Relaxed crystal structures

YCu6O8Cl (Fm-3m), relaxed in r2SCAN:
{"group": "Fm-3m", "cell": {"a": 9.177}, "sites": [["Y", "4a", 0, 0, 0], ["Cu", "24d", 0, 0.25, 0.25], ["Cl", "4b", 0.5, 0.5, 0.5], ["O", "32f", 0.1446, 0.1446, 0.1446]]}

Cu2PdAuO4 (Pnnm), relaxed in r2SCAN:
{"group": "Pnnm", "cell": {"a": 8.59, "b": 4.309, "c": 5.256}, "sites": [["Au", "2a", 0, 0, 0], ["Pd", "2d", 0, 0.5, 0.5], ["Cu", "4g", 0.2507, 0.526, 0], ["O", "8h", 0.136, 0.2722, 0.2476]]}

Cu2PdPtO4 (Pnnm), relaxed in r2SCAN:
{"group": "Pnnm", "cell": {"a": 8.411, "b": 4.238, "c": 5.24}, "sites": [["Pt", "2a", 0, 0, 0], ["Pd", "2d", 0, 0.5, 0.5], ["Cu", "4g", 0.2481, 0.5071, 0], ["O", "8h", 0.1327, 0.2505, 0.248]]}

AgCu2PtO4 (Pnnm), relaxed in r2SCAN:
{"group": "Pnnm", "cell": {"a": 8.526, "b": 4.375, "c": 5.241}, "sites": [["Ag", "2a", 0, 0, 0], ["Pt", "2d", 0, 0.5, 0.5], ["Cu", "4g", 0.251, 0.5288, 0], ["O", "8h", 0.1423, 0.2859, 0.2538]]}

AgCu4Pt3O8 (P2/m), relaxed in r2SCAN:
{"group": "P2/m", "cell": {"a": 8.588, "b": 5.234, "c": 4.278, "beta": 91.9}, "sites": [["Ag", "1a", 0, 0, 0], ["Pt", "1h", 0.5, 0.5, 0.5], ["Pt", "1f", 0, 0.5, 0.5], ["Pt", "1d", 0.5, 0, 0], ["Cu", "2m", 0.258, 0, 0.4929], ["Cu", "2n", 0.2585, 0.5, 0.9746], ["O", "4o", 0.1432, 0.2527, 0.7212], ["O", "4o", 0.3698, 0.2494, 0.2419]]}

LiCu5Pt6O12 (P2/m), relaxed in r2SCAN:
{"group": "P2/m", "cell": {"a": 5.985, "b": 5.254, "c": 9.418, "beta": 108.59}, "sites": [["Li", "1a", 0, 0, 0], ["Cu", "2m", 0.6687, 0, 0.3336], ["Cu", "2n", 0.8391, 0.5, 0.1696], ["Cu", "1h", 0.5, 0.5, 0.5], ["Pt", "1d", 0.5, 0, 0], ["Pt", "2m", 0.166, 0, 0.3306], ["Pt", "2n", 0.3358, 0.5, 0.1707], ["Pt", "1f", 0, 0.5, 0.5], ["O", "4o", 0.0777, 0.2544, 0.1661], ["O", "4o", 0.7416, 0.2507, 0.497], ["O", "4o", 0.4047, 0.2503, 0.8289]]}

CaCu3Pt3O8 (R3), relaxed in r2SCAN:
{"group": "R3", "cell": {"a": 7.856, "c": 9.7}, "sites": [["Ca", "3a", 0, 0, 0], ["Pt", "9b", 0.003, 0.7484, 0.2564], ["Cu", "9b", 0.3255, 0.9079, 0.4177], ["O", "3a", 0, 0, 0.2547], ["O", "3a", 0, 0, 0.7584], ["O", "9b", 0.673, 0.8313, 0.0869], ["O", "9b", 0.3284, 0.1594, 0.9224]]}

Cu2PdPt2O5 (Cccm), relaxed in r2SCAN:
{"group": "Cccm", "cell": {"a": 21.3, "b": 4.262, "c": 5.248}, "sites": [["Pd", "4e", 0.25, 0.25, 0], ["Cu", "8l", 0.1511, 0.7607, 0], ["Pt", "8l", 0.0532, 0.2543, 0], ["O", "4a", 0, 0, 0.25], ["O", "8g", 0.1982, 0, 0.25], ["O", "8g", 0.3942, 0, 0.25]]}

AgCu5Pt6O12 (P2/m), relaxed in r2SCAN:
{"group": "P2/m", "cell": {"a": 5.992, "b": 5.265, "c": 9.704, "beta": 108.34}, "sites": [["Ag", "1a", 0, 0, 0], ["Cu", "2m", 0.6641, 0, 0.3287], ["Cu", "2n", 0.8371, 0.5, 0.1816], ["Cu", "1h", 0.5, 0.5, 0.5], ["Pt", "1d", 0.5, 0, 0], ["Pt", "2m", 0.1733, 0, 0.3466], ["Pt", "2n", 0.3366, 0.5, 0.1773], ["Pt", "1f", 0, 0.5, 0.5], ["O", "4o", 0.0828, 0.2577, 0.1846], ["O", "4o", 0.7373, 0.2509, 0.488], ["O", "4o", 0.4104, 0.2488, 0.8305]]}

LiCu5Pt6O12 (P2/m), relaxed in r2SCAN:
{"group": "P2/m", "cell": {"a": 5.918, "b": 5.242, "c": 9.553, "beta": 107.83}, "sites": [["Pt", "1a", 0, 0, 0], ["Cu", "2m", 0.6618, 0, 0.3368], ["Cu", "2n", 0.8234, 0.5, 0.1547], ["Cu", "1h", 0.5, 0.5, 0.5], ["Pt", "1d", 0.5, 0, 0], ["Pt", "2m", 0.1731, 0, 0.3433], ["Pt", "2n", 0.3337, 0.5, 0.1676], ["Li", "1f", 0, 0.5, 0.5], ["O", "4o", 0.0754, 0.2509, 0.1694], ["O", "4o", 0.7368, 0.2507, 0.4926], ["O", "4o", 0.4077, 0.2483, 0.8292]]}
